Relaxed surfaces of Al2Ti5C3 (R-3m)

Miller indices refer to the conventional cell with roughly a = 3.1 Å, c = 48.2 Å. A slab's termination, or an adsorbate's site, needn't be the most stable one. Unless it was free, the lattice is the bulk crystal's, which may come from another functional.

A (0001) slab (2 Al, 3 C and 5 Ti atoms), relaxed in r2SCAN with the first 4 atoms held:
10
Lattice="3.0634 0 0 -1.5317 2.653 0 0 0 28.5986" pbc="T T F"
Al 0 0 11.92
Ti 1.532 0.884 14.216
C 0 1.769 15.29
Ti 0 0 16.584
Ti 0 0 7.367
C 0 1.769 8.479
Ti 1.532 0.884 9.652
C 1.532 0.884 17.868
Ti 0 1.769 18.958
Al 0 0 21.196

A (0001) slab (2 Al, 3 C and 5 Ti atoms), relaxed in r2SCAN with the first 3 atoms held:
10
Lattice="3.0634 0 0 -1.5317 2.653 0 0 0 28.5812" pbc="T T F"
Ti 0 0 11.92
Al 0 1.769 14.199
Ti 0 0 16.496
Al 0 0 7.403
Ti 0 1.769 9.623
C 1.532 0.884 10.784
C 1.532 0.884 17.571
Ti 0 1.769 18.853
C 0 0 20.185
Ti 1.532 0.884 21.206

A (01-12) slab (8 Al, 12 C and 20 Ti atoms), relaxed in r2SCAN:
40
Lattice="3.0634 0 0 0 16.2741 0 0 0 26.8726" pbc="T T F"
Al 0 4.589 7.785
Ti 1.532 2.236 8.127
Ti 1.532 6.791 8.627
C 0 1.04 8.703
C 0 7.917 9.43
Ti 1.532 16.008 9.587
Al 1.532 4.33 10.132
C 0 14.598 10.168
Ti 1.532 8.889 10.508
Ti 0 1.996 10.639
Ti 1.532 13.469 10.947
Ti 0 6.507 11.111
C 1.532 0.787 11.39
Al 0 11.059 11.695
C 1.532 7.566 12.121
Ti 0 15.706 12.132
Al 0 4.058 12.676
C 1.532 14.315 12.844
Ti 0 8.593 13.118
Ti 1.532 1.681 13.271
Ti 0 13.152 13.602
Ti 1.532 6.239 13.755
C 0 0.517 14.029
Al 1.532 10.774 14.196
Ti 1.532 15.401 14.741
C 0 7.267 14.752
Al 1.532 3.773 15.178
C 0 14.045 15.482
Ti 1.532 8.326 15.762
Ti 0 1.363 15.925
Ti 1.532 12.836 16.234
Ti 0 5.944 16.364
C 1.532 0.235 16.705
Al 0 10.503 16.74
Ti 0 15.098 17.286
C 1.532 6.915 17.443
Ti 0 8.042 18.246
C 1.532 13.793 18.169
Ti 0 12.597 18.745
Al 1.532 10.244 19.087

A (01-15) slab (8 Al, 12 C and 20 Ti atoms), relaxed in r2SCAN with the first 19 atoms held:
40
Lattice="3.0634 0 0 1.5317 16.7711 0 0 0 26.1414" pbc="T T F"
Ti 1.532 8.208 11.114
Ti 1.532 15.372 11.239
Ti 3.063 5.765 11.363
C 3.063 13.891 11.75
Ti 1.532 12.622 12.32
Al 3.063 3.1 12.468
C 1.532 6.637 12.518
Al 3.063 10.173 12.568
Ti 1.532 0.652 12.716
C 1.532 16.154 13.286
Ti 3.063 7.509 13.673
Ti 3.063 14.673 13.798
Ti 1.532 5.066 13.922
C 1.532 13.191 14.309
Ti 3.063 11.922 14.879
Al 1.532 2.401 15.027
C 3.063 5.937 15.077
Al 1.532 9.474 15.127
Ti 1.532 16.724 15.275
Ti 1.532 1.987 7.72
Al 3.063 4.36 7.729
C 3.063 0.714 8.101
Ti 3.063 16.065 8.774
Ti 1.532 6.402 8.917
C 1.532 14.581 9.139
Ti 3.063 13.352 9.74
C 3.063 7.33 9.91
Al 1.532 3.76 10.024
Ti 3.063 1.368 10.158
Al 1.532 10.897 10.217
C 1.532 0.058 10.721
C 3.063 15.476 15.884
Ti 1.532 6.836 16.234
Ti 1.532 13.991 16.253
Ti 3.063 4.395 16.486
C 3.063 12.558 16.937
Ti 1.532 11.284 17.329
Al 3.063 8.901 17.496
C 1.532 5.192 17.727
Ti 3.063 6.231 18.538

A (10-11) slab (8 Al, 12 C and 20 Ti atoms), relaxed in r2SCAN with the first 18 atoms held:
40
Lattice="3.0634 0 0 -1.5317 16.2019 0 0 0 27.446" pbc="T T F"
C 1.532 8.318 11.578
C 1.532 1.534 11.949
Ti 0 14.079 12.149
Ti 0 9.51 12.399
Al 0 4.947 12.648
Ti 0 0.29 12.903
Al 1.532 11.834 13.157
Ti 1.532 7.271 13.407
Ti 1.532 2.702 13.656
C 0 15.247 13.856
C 0 8.463 14.227
C 0 1.678 14.598
Ti 1.532 14.224 14.798
Ti 1.532 9.655 15.048
Al 1.532 5.092 15.297
Ti 1.532 0.434 15.552
Al 0 11.979 15.806
Ti 0 7.416 16.056
Al 0 4.678 7.77
Ti 1.532 6.993 8.247
Ti 1.532 2.399 8.49
C 0 8.235 8.862
C 0 1.323 9.259
Ti 1.532 9.365 9.769
Al 1.532 4.807 10.12
Ti 1.532 0.176 10.363
Ti 0 7.118 10.749
Al 0 11.638 10.703
Ti 0 2.589 11.003
C 1.532 15.125 11.191
Ti 0 2.822 16.347
C 1.532 15.418 16.493
C 1.532 8.563 16.953
C 1.532 1.835 17.3
Ti 0 14.335 17.436
Ti 0 9.799 17.581
Ti 0 0.541 18.105
Al 1.532 12.068 18.263
C 0 15.603 19.238
Ti 1.532 14.482 19.827
